Relaxed structures: In0.4375Ga0.5625As0.9375Sb0.0625/Al0.6875Ga0.3125As0.5Sb0.5 on InP(001)

Each layer is strained to the substrate's lattice, and an alloy is one quasirandom cell.

A superlattice of the two layers (Al18As37Ga18In12Sb11), relaxed in r2SCAN:
96
Lattice="8.3226 0 0 0 8.3226 0 0 0 35.305" pbc="T T T"
Ga 4.163 4.202 0.638
In 0.007 4.126 0.727
In 4.185 8.296 0.706
In 8.301 0.023 0.776
As 2.21 4.244 2.163
As 6.121 4.24 2.151
As 2.099 8.23 2.296
As 6.224 8.242 2.331
In 2.131 2.114 3.71
In 6.195 2.131 3.722
Ga 2.122 6.198 3.689
Ga 6.205 6.189 3.672
As 8.307 6.128 5.022
As 4.182 6.228 5.134
As 0.004 2.185 5.225
As 4.16 2.075 5.327
Ga 4.176 4.187 6.581
Ga 8.305 4.214 6.587
Ga 4.181 8.281 6.589
In 8.299 8.263 6.601
As 2.096 4.245 7.91
As 6.221 4.165 7.996
As 2.202 8.231 8.019
As 6.116 0.006 8.107
Ga 2.214 6.196 9.374
Ga 6.118 6.209 9.392
In 2.107 2.117 9.473
Ga 6.191 2.126 9.487
Sb 0.012 6.242 10.755
As 8.219 2.088 10.904
As 4.16 6.13 10.883
As 4.243 2.2 11.024
In 4.163 8.278 12.418
In 8.313 0.026 12.505
In 8.302 4.144 12.515
Ga 4.178 4.217 12.464
As 2.184 4.247 13.954
As 6.134 4.269 13.986
As 2.1 8.243 14.038
As 6.215 8.219 14.026
In 6.213 2.081 15.448
In 2.111 2.107 15.484
Ga 2.1 6.224 15.461
Ga 6.22 6.247 15.471
As 8.311 6.237 16.853
As 4.168 6.252 16.893
As 8.305 2.082 17.019
As 4.18 2.07 17.059
Al 4.246 4.185 18.288
Al 8.228 4.197 18.284
Al 4.168 8.299 18.336
Al 8.316 8.288 18.318
As 6.232 4.168 19.735
As 2.086 8.321 19.701
As 6.238 8.307 19.702
Sb 2.08 4.175 19.78
Al 6.235 2.06 21.109
Ga 6.184 6.251 21.1
Al 2.081 1.954 21.22
Al 2.176 6.383 21.199
As 4.191 2.043 22.542
As 8.286 2.02 22.545
As 4.207 6.283 22.578
Sb 8.3 6.274 22.648
Ga 4.168 4.156 23.901
Ga 4.251 0.012 24
Al 8.318 4.004 23.998
Ga 8.212 0.117 24.123
As 6.193 0.057 25.526
Sb 2.118 4.115 25.547
Sb 6.207 4.126 25.544
Sb 2.109 0.038 25.553
Al 6.237 6.379 26.945
Al 6.13 1.964 27.074
Ga 2.078 6.24 27.08
Al 2.218 2.075 27.212
As 4.222 2.028 28.625
Sb 8.289 2.035 28.614
Sb 4.2 6.277 28.608
Sb 8.278 6.295 28.621
Al 4.289 4.04 30.03
Al 8.18 4.156 30.149
Al 4.174 0.107 30.165
Al 0.003 0.015 30.307
Sb 2.115 4.119 31.524
As 6.19 0.047 31.62
As 2.147 0.068 31.613
As 6.191 4.11 31.592
Ga 6.115 6.232 32.914
Al 2.239 6.328 32.951
Al 2.102 2.023 33.139
Al 6.218 2.087 33.075
Sb 8.32 6.257 34.305
As 8.308 2.056 34.431
As 4.18 6.179 34.439
As 4.175 2.157 34.517
